Relaxed structures from a DFT study of W at the Σ13 (510)[001] symmetric tilt grain boundary in bcc Mo

They can include metastable forms and reference structures, such as a clean host or a free molecule. Learned potentials proposed many of the starting structures, and made any amorphous part.

A bicrystal and its third vector (Mo125W), relaxed in r2SCAN:
126
Lattice="4.7262 8.0329 -0.0006 -4.7262 8.0329 -0.0031 0.0068 -0.0061 26.412" pbc="T T T"
Mo -3.15 6.821 0.001
Mo 0.001 6.821 0
Mo 3.152 6.821 0.003
Mo -3.15 9.971 -0.003
Mo 0.001 9.971 0
Mo 3.152 9.971 0
Mo 0.001 3.777 1.271
Mo -1.573 11.809 1.271
Mo 1.577 11.81 1.271
Mo 0.001 0.576 1.608
Mo -1.574 8.609 1.608
Mo 1.577 8.609 1.608
Mo -1.574 5.627 2.199
Mo 1.577 5.627 2.198
Mo 0.001 13.66 2.199
Mo -3.149 10.49 2.977
Mo 0.002 10.49 2.98
Mo 3.152 10.49 2.98
Mo -3.149 7.409 3.462
Mo 0.002 7.409 3.462
Mo 3.152 7.409 3.465
Mo 0.002 4.346 4.177
Mo -1.574 12.379 4.177
Mo 1.577 12.378 4.177
Mo 0.001 1.226 4.744
Mo -1.574 9.259 4.744
Mo 1.577 9.259 4.745
Mo -1.574 6.183 5.336
Mo 1.577 6.183 5.336
Mo 0.002 14.216 5.336
Mo -1.574 3.086 5.996
Mo 1.577 3.085 5.995
Mo 0.001 11.118 5.995
Mo -3.149 8.033 6.6
Mo 0.002 8.033 6.603
Mo 3.153 8.033 6.603
Mo 0.002 4.947 7.21
Mo -1.574 12.98 7.21
Mo 1.577 12.979 7.21
Mo 0.002 1.85 7.87
Mo -1.574 9.883 7.869
Mo 1.577 9.883 7.869
Mo -1.574 6.805 8.461
Mo 1.577 6.806 8.463
Mo 0.003 14.838 8.46
Mo -1.574 3.686 9.029
Mo 1.577 3.685 9.028
Mo 0.002 11.719 9.028
Mo -3.148 8.654 9.742
Mo 0 8.656 9.743
Mo 3.155 8.656 9.743
Mo -3.15 5.573 10.226
Mo 0.001 5.576 10.226
Mo 3.152 5.576 10.229
Mo 0.002 2.405 11.009
Mo -1.578 10.437 11.009
Mo 1.575 10.436 11.007
Mo -1.57 7.451 11.601
W 1.579 7.459 11.6
Mo 0.002 15.484 11.6
Mo -1.578 4.252 11.937
Mo 1.574 4.258 11.934
Mo -0.002 12.285 11.936
Mo -3.143 6.087 13.208
Mo 0.006 6.077 13.213
Mo 3.16 6.077 13.216
Mo -3.143 9.238 13.199
Mo 0.008 9.228 13.193
Mo 3.158 9.229 13.193
Mo -1.561 4.24 14.48
Mo 1.593 4.238 14.479
Mo 0.021 12.273 14.479
Mo -1.564 7.446 14.816
Mo 1.587 7.444 14.812
Mo 0.012 15.478 14.815
Mo 0.015 2.392 15.406
Mo -1.559 10.425 15.406
Mo 1.591 10.423 15.406
Mo -3.136 5.563 16.188
Mo 0.014 5.562 16.188
Mo 3.166 5.561 16.191
Mo -3.137 8.644 16.666
Mo 0.014 8.643 16.668
Mo 3.164 8.643 16.669
Mo -1.561 3.674 17.385
Mo 1.59 3.674 17.384
Mo 0.014 11.707 17.384
Mo -1.561 6.794 17.952
Mo 1.589 6.793 17.95
Mo 0.014 14.827 17.951
Mo 0.014 1.837 18.542
Mo -1.561 9.87 18.542
Mo 1.59 9.87 18.542
Mo 0.014 4.935 19.203
Mo -1.561 12.968 19.203
Mo 1.59 12.968 19.202
Mo -3.137 8.02 19.807
Mo 0.014 8.02 19.809
Mo 3.165 8.02 19.809
Mo -1.561 3.073 20.418
Mo 1.59 3.073 20.417
Mo 0.014 11.106 20.417
Mo -1.561 6.17 21.077
Mo 1.59 6.17 21.076
Mo 0.014 14.203 21.077
Mo 0.014 1.214 21.668
Mo -1.561 9.247 21.668
Mo 1.59 9.247 21.668
Mo 0.014 4.333 22.235
Mo -1.561 12.366 22.235
Mo 1.589 12.366 22.235
Mo -3.136 7.397 22.952
Mo 0.014 7.397 22.951
Mo 3.165 7.397 22.954
Mo -3.137 10.478 23.429
Mo 0.014 10.478 23.432
Mo 3.165 10.478 23.432
Mo -1.561 5.615 24.215
Mo 1.59 5.615 24.214
Mo 0.015 13.648 24.214
Mo 0.015 0.564 24.804
Mo -1.561 8.597 24.804
Mo 1.59 8.597 24.804
Mo 0.014 3.765 25.141
Mo -1.561 11.797 25.141
Mo 1.59 11.797 25.141

A bicrystal and its third vector (Mo41W), relaxed in r2SCAN:
42
Lattice="3.1508 0 0.0008 -1.5754 8.0329 -0.0064 0.0069 -0.0195 26.4165" pbc="T T T"
Mo 1.575 1.939 -0.001
Mo 0 6.821 0
Mo 0.007 3.778 1.271
Mo 0.002 0.577 1.608
Mo 1.581 5.628 2.2
Mo 1.58 2.457 2.979
Mo 0.004 7.41 3.462
Mo 0.005 4.346 4.177
Mo 0.004 1.226 4.744
Mo 1.58 6.184 5.337
Mo 1.58 3.087 5.995
Mo 1.58 0.002 6.604
Mo 0.004 4.948 7.211
Mo 0.004 1.852 7.869
Mo 1.58 6.806 8.462
Mo 1.58 3.687 9.028
Mo 1.579 0.623 9.744
Mo 0.004 5.575 10.227
Mo 0.004 2.404 11.011
W 1.58 7.451 11.604
Mo 1.579 4.253 11.939
Mo 1.581 1.179 13.18
Mo 0.006 6.059 13.221
Mo 1.584 4.214 14.484
Mo 1.583 7.426 14.818
Mo 0.008 2.369 15.411
Mo 0.007 5.539 16.194
Mo 1.583 0.589 16.674
Mo 1.583 3.654 17.389
Mo 1.583 6.773 17.955
Mo 0.008 1.816 18.547
Mo 0.007 4.913 19.207
Mo 0.007 7.998 19.807
Mo 1.583 3.051 20.421
Mo 1.583 6.148 21.081
Mo 0.008 1.191 21.672
Mo 0.007 4.311 22.24
Mo 0.008 7.374 22.955
Mo 1.583 2.422 23.436
Mo 1.582 5.592 24.219
Mo 0.01 0.541 24.808
Mo 0.005 3.741 25.146
